Relaxed point defects in LiPr2C2N4F3 (C2/c)

Each is one defect in a periodic cell, named by the atoms that it adds and removes. Nearby atoms may have rearranged, and its site needn't be the most stable one. Unless it was free, the lattice is the bulk crystal's, which may come from another functional.

N in place of one F atom (C16F23Li8N33Pr16, charge -1, atomic moments summing to 0.7 μB), loosely relaxed in r2SCAN+rVV10:
96
Lattice="3.6207 6.5519 -7.6666 3.6207 -6.5519 -7.6666 -7.9753 0 -7.7259" pbc="T T T"
Li -1.681 0.743 -21.007
N 0.198 0.799 -20.239
C -2.102 -1.66 -19.598
N -1.101 -2.012 -18.961
N -2.094 1.298 -18.136
Pr 0.196 0.008 -18.011
Li -3.415 -0.585 -17.332
F 2.366 0.691 -17.314
F -3.453 3.98 -17.289
Pr -1.261 -3.246 -16.697
Pr -1.28 3.297 -16.666
Pr 4.535 0.031 -16.615
N 0.977 -2.053 -16.396
F -1.692 -0.828 -16.424
C -3.894 -4.893 -15.804
C 1.916 -1.673 -15.718
N -0.017 1.304 -15.657
C -3.917 1.633 -15.747
N -2.879 -4.544 -15.196
N 2.902 -1.3 -15.063
N -2.908 1.949 -15.106
C 0.983 1.629 -15.008
F -1.212 -2.464 -14.375
N -3.861 -1.282 -14.402
F -1.198 4.058 -14.351
N -3.815 5.224 -14.356
F 4.588 0.815 -14.296
N 1.951 1.952 -14.335
Pr -1.631 -0.045 -14.1
F 0.536 -0.722 -13.451
Li -5.248 0.568 -13.496
Li 0.486 -2.707 -13.417
Li 0.509 3.889 -13.433
Pr -3.117 -3.373 -12.878
Pr 2.698 -0.029 -12.805
Pr -3.083 3.223 -12.846
N -0.772 -4.47 -12.569
F 2.269 -2.484 -12.55
F -3.519 0.78 -12.584
N -0.883 1.939 -12.567
N 4.898 -1.319 -12.523
F 2.266 4.075 -12.543
C 0.153 -4.868 -11.883
C -5.726 -1.648 -11.921
C 0.081 1.626 -11.888
N -1.818 -1.313 -11.816
N 3.968 1.974 -11.799
N -1.759 5.099 -11.799
N -4.728 -1.981 -11.272
N 1.124 -5.26 -11.218
C -0.818 -1.634 -11.165
N 1.084 1.308 -11.235
C 4.946 1.639 -11.115
C -0.757 4.842 -11.132
F -3.012 -4.064 -10.497
N 0.149 -1.956 -10.49
F 2.787 -0.787 -10.485
N -5.653 1.29 -10.545
F -3.03 2.441 -10.53
N 0.223 4.597 -10.444
Pr -3.461 0.014 -10.257
Pr 2.355 -3.234 -10.222
Pr 2.36 3.305 -10.212
Li -1.268 -3.896 -9.66
F 4.524 -2.556 -9.602
Li -7.057 -0.593 -9.614
F -1.284 0.707 -9.613
Li -1.335 2.682 -9.555
Pr 0.893 0.037 -8.973
N 3.098 -5.236 -8.718
F 0.452 -4.077 -8.721
N -2.703 -1.961 -8.722
F -5.326 -0.806 -8.746
N 3.082 1.32 -8.683
F 0.458 2.473 -8.712
C -1.741 -1.626 -8.051
N 2.142 -1.961 -7.976
N -3.613 1.321 -7.99
N 2.174 4.591 -7.934
N -0.742 -1.287 -7.403
C 3.148 -1.621 -7.337
C -2.61 1.631 -7.339
C 3.18 4.917 -7.287
N -1.635 1.939 -6.669
F 0.98 0.794 -6.648
Pr 0.503 -3.289 -6.404
Pr -5.274 -0.009 -6.358
Pr 0.545 3.242 -6.397
F 2.657 -3.892 -5.814
F 2.712 2.552 -5.761
F -3.074 -0.702 -5.737
Pr -0.897 -0.031 -5.124
N 1.286 -1.315 -4.869
N 0.362 1.98 -4.13
C 1.361 1.634 -3.486
F -0.808 -0.808 -2.804

Li in place of one F atom (C16F23Li9N32Pr16, charge +1, atomic moments summing to 0.4 μB), loosely relaxed in r2SCAN+rVV10:
96
Lattice="3.6207 6.5519 -7.6666 3.6207 -6.5519 -7.6666 -7.9753 0 -7.7259" pbc="T T T"
Li -0.113 -0.838 -20.277
F -0.235 0.876 -20.18
C -2.122 -1.575 -19.586
N -1.099 -1.903 -18.962
N -2.076 1.327 -18.092
Pr 0.156 0.132 -17.739
F -3.441 -2.531 -17.325
F 2.333 0.778 -17.236
Pr -1.296 -3.239 -16.673
Pr 4.514 0.1 -16.67
Pr -1.299 3.355 -16.661
N 0.925 -1.941 -16.379
F -1.7 -0.804 -16.396
C -3.92 1.653 -15.765
C -3.941 -4.906 -15.734
C 1.903 -1.605 -15.727
N -0.036 1.354 -15.585
N -2.926 -4.61 -15.083
N 2.911 -1.262 -15.096
N -2.903 1.944 -15.12
C 0.973 1.705 -14.956
N -3.799 -1.348 -14.408
N -3.758 5.17 -14.398
F -1.182 -2.508 -14.347
F 4.565 0.895 -14.346
N 1.939 2.054 -14.3
F -1.159 4.067 -14.33
Pr -1.641 -0.077 -14.084
Li 0.589 -2.663 -13.488
F 0.544 -0.702 -13.457
Li 0.625 3.896 -13.481
Li 5.966 0.721 -13.193
Pr -3.047 3.101 -12.881
Pr -3.133 -3.297 -12.838
Pr 2.689 0.027 -12.808
N -0.984 -4.674 -12.563
F 2.321 -2.414 -12.568
N 4.921 -1.206 -12.554
F -3.56 0.747 -12.617
N -0.912 1.889 -12.552
F 2.321 4.139 -12.542
C -5.712 -1.622 -11.953
C 0.016 -4.922 -11.906
C 0.077 1.626 -11.892
N -1.948 5.336 -11.891
N -1.842 -1.321 -11.836
N 4.035 2.006 -11.821
N 1.049 -5.18 -11.271
N -4.725 -1.972 -11.289
C -0.935 4.992 -11.252
C -0.831 -1.627 -11.19
N 1.099 1.357 -11.25
C 4.989 1.676 -11.102
N 0.04 4.645 -10.605
F -3.052 -4.047 -10.479
N 0.141 -1.929 -10.517
F 2.778 -0.75 -10.494
N -5.652 1.345 -10.544
F -3.035 2.493 -10.543
Pr -3.435 0.028 -10.289
Pr 2.345 -3.196 -10.238
Pr 2.335 3.355 -10.248
Li -1.267 -3.783 -9.624
F -1.27 0.752 -9.642
Li -1.282 2.735 -9.647
F 4.504 4.027 -9.605
Li 4.485 -0.553 -9.537
Pr 0.894 0.072 -8.98
F -5.328 -0.775 -8.819
N 3.083 -5.202 -8.713
F 0.467 -4.024 -8.735
N -2.713 -1.91 -8.72
N 3.082 1.366 -8.714
F 0.463 2.551 -8.748
C -1.74 -1.574 -8.063
N 2.159 -1.918 -7.974
N -3.597 1.339 -8.035
N 2.193 4.65 -7.963
N -0.737 -1.237 -7.422
C -2.615 1.694 -7.366
C 3.176 -1.66 -7.311
C 3.211 4.919 -7.328
F 0.942 0.865 -6.678
N -1.678 2.051 -6.673
Pr -5.143 0.002 -6.566
Pr 0.558 -3.209 -6.428
Pr 0.548 3.287 -6.409
F -3.063 -0.689 -5.791
F 2.72 2.595 -5.758
Li 2.625 0.596 -5.724
Pr -0.899 0.036 -5.146
N 1.304 -1.211 -4.868
N 0.362 2.024 -4.138
C 1.36 1.684 -3.488
F -0.885 -0.759 -2.825
Li 0.908 -0.546 -2.017
